Relaxed surfaces of W2Si3O12 (P321)

Miller indices refer to the conventional cell with roughly a = 5.2 Å, c = 21.7 Å. A slab's termination, or an adsorbate's site, needn't be the most stable one. Unless it was free, the lattice is the bulk crystal's, which may come from another functional.

A (0001) slab (48 O, 12 Si and 8 W atoms), relaxed in r2SCAN with the first 36 atoms held:
68
Lattice="5.1712 0 0 0 8.9567 0 0 0 34.7501" pbc="T T F"
O 2.983 0 12.317
O 1.094 1.895 12.317
O 3.68 2.583 12.317
O 0.397 4.478 12.317
O 3.68 6.374 12.317
O 1.094 7.061 12.317
W 0 2.986 13.42
W 2.586 7.464 13.42
O 4.784 1.487 14.52
O 1.492 3.399 14.52
O 4.067 4.071 14.52
O 2.198 5.965 14.52
O 4.078 7.878 14.52
O 1.481 8.549 14.52
W 0 0 15.637
W 2.586 4.478 15.637
O 3.675 0.43 16.716
O 1.121 1.08 16.716
O 2.961 2.968 16.716
O 1.09 4.909 16.716
O 3.706 5.559 16.716
O 0.375 7.446 16.716
Si 2.586 1.493 17.264
Si 0 5.971 17.264
O 2.586 1.493 18.862
O 0 5.971 18.862
Si 2.586 1.493 20.466
Si 0 5.971 20.466
O 1.442 0.489 20.991
O 4.027 1.004 20.991
O 2.288 2.985 20.991
O 4.027 4.967 20.991
O 1.441 5.482 20.991
O 4.874 7.464 20.991
Si 0 0 21.518
Si 2.586 4.478 21.518
O 0.437 1.488 7.82
Si 0 2.986 7.845
O 3.656 3.357 7.821
O 1.08 4.113 7.821
O 3.023 5.966 7.82
Si 2.587 7.464 7.844
O 1.071 7.836 7.821
O 3.667 8.59 7.82
W 0.001 0.001 9.113
W 2.586 4.479 9.113
O 1.507 0.371 10.071
O 4.098 1.118 10.073
O 2.155 2.991 10.074
O 4.093 4.849 10.071
O 1.513 5.597 10.073
O 4.741 7.469 10.074
W 2.585 1.494 11.31
W 0 5.972 11.31
O 5.168 0.001 23.113
O 2.582 4.479 23.113
Si 2.626 4.464 24.727
Si 0.041 8.942 24.727
O 4.928 1.482 25.237
O 1.49 3.45 25.24
O 4.09 3.966 25.17
O 2.343 5.961 25.237
O 4.075 7.928 25.239
O 1.504 8.445 25.17
Si 0.042 2.977 25.798
Si 2.628 7.455 25.797
O 5.17 3.01 27.401
O 2.585 7.488 27.401

A (10-10) slab (72 O, 18 Si and 12 W atoms), relaxed in r2SCAN with the first 34 atoms held:
102
Lattice="5.1712 0 0 0 21.6076 0 0 0 27.4876" pbc="T T F"
O 1.094 0 11.848
O 0.375 17.209 12.233
O 4.784 2.203 12.257
Si 2.586 4.947 12.251
O 2.586 6.545 12.251
Si 2.586 8.149 12.251
O 4.874 12.933 12.251
W 2.586 20.504 12.251
O 1.121 4.399 12.663
O 4.027 8.674 12.74
O 4.078 19.405 12.665
O 3.675 4.399 13.313
O 1.442 8.674 13.255
O 1.481 19.405 13.336
O 2.983 0 13.744
W 0 3.32 13.744
Si 0 9.201 13.744
O 0 10.804 13.744
Si 0 12.407 13.744
W 0 18.288 13.744
O 1.481 2.203 14.151
O 1.442 12.933 14.233
O 3.675 17.209 14.174
O 4.027 12.933 14.748
O 4.078 2.203 14.823
O 1.121 17.209 14.824
W 2.586 1.103 15.237
O 4.874 8.674 15.237
Si 2.586 13.458 15.237
O 2.586 15.063 15.237
Si 2.586 16.661 15.237
O 4.784 19.405 15.23
O 0.375 4.399 15.254
O 1.094 0 15.639
O 4.836 20.851 6.555
O 1.863 2.301 7.703
O 2.269 13.155 7.772
O 3.042 17.008 7.881
O 1.609 19.287 7.971
W 0.141 20.328 8.096
O 3.231 8.559 8.344
O 3.465 4.544 8.375
O 0.666 8.873 8.747
O 4.033 19.334 8.843
Si 4.575 7.976 8.898
W 2.367 3.093 9.099
O 0.451 0.145 9.171
Si 2.54 12.588 9.181
W 2.569 17.997 9.158
Si 2.138 9.372 9.306
O 2.352 10.894 9.258
O 0.804 4.41 9.442
O 3.945 2.206 9.622
Si 4.471 4.918 9.59
O 4.646 6.601 9.599
O 0.972 17.191 9.677
O 4.052 12.761 9.8
O 1.499 13.032 10.379
O 1.491 2.196 10.466
O 3.628 17.241 10.493
O 2.345 8.667 10.736
Si 5.161 13.432 10.734
W 5.138 1.098 10.833
O 3.382 4.583 10.823
O 5.028 15.048 10.764
Si 5.099 16.629 10.792
O 2.208 19.511 10.769
O 3.698 0.033 11.137
O 3.698 21.575 16.35
O 2.208 2.097 16.719
Si 5.099 4.979 16.696
O 5.028 6.56 16.724
O 3.382 17.025 16.665
W 5.138 20.51 16.654
Si 5.161 8.175 16.753
O 2.345 12.941 16.752
O 3.628 4.366 16.995
O 1.491 19.412 17.022
O 1.499 8.576 17.109
O 4.052 8.847 17.687
O 0.972 4.417 17.811
O 4.646 15.007 17.889
Si 4.471 16.69 17.898
O 3.945 19.402 17.865
O 0.804 17.198 18.045
O 2.352 10.713 18.229
Si 2.138 12.235 18.181
W 2.569 3.61 18.329
Si 2.54 9.02 18.306
O 0.451 21.462 18.317
W 2.367 18.514 18.388
O 4.033 2.274 18.645
Si 4.575 13.631 18.59
O 0.666 12.735 18.74
O 3.231 13.049 19.144
O 3.465 17.064 19.112
W 0.141 1.28 19.391
O 1.609 2.321 19.517
O 3.042 4.6 19.606
O 2.269 8.453 19.716
O 1.863 19.306 19.785
O 4.836 0.757 20.932
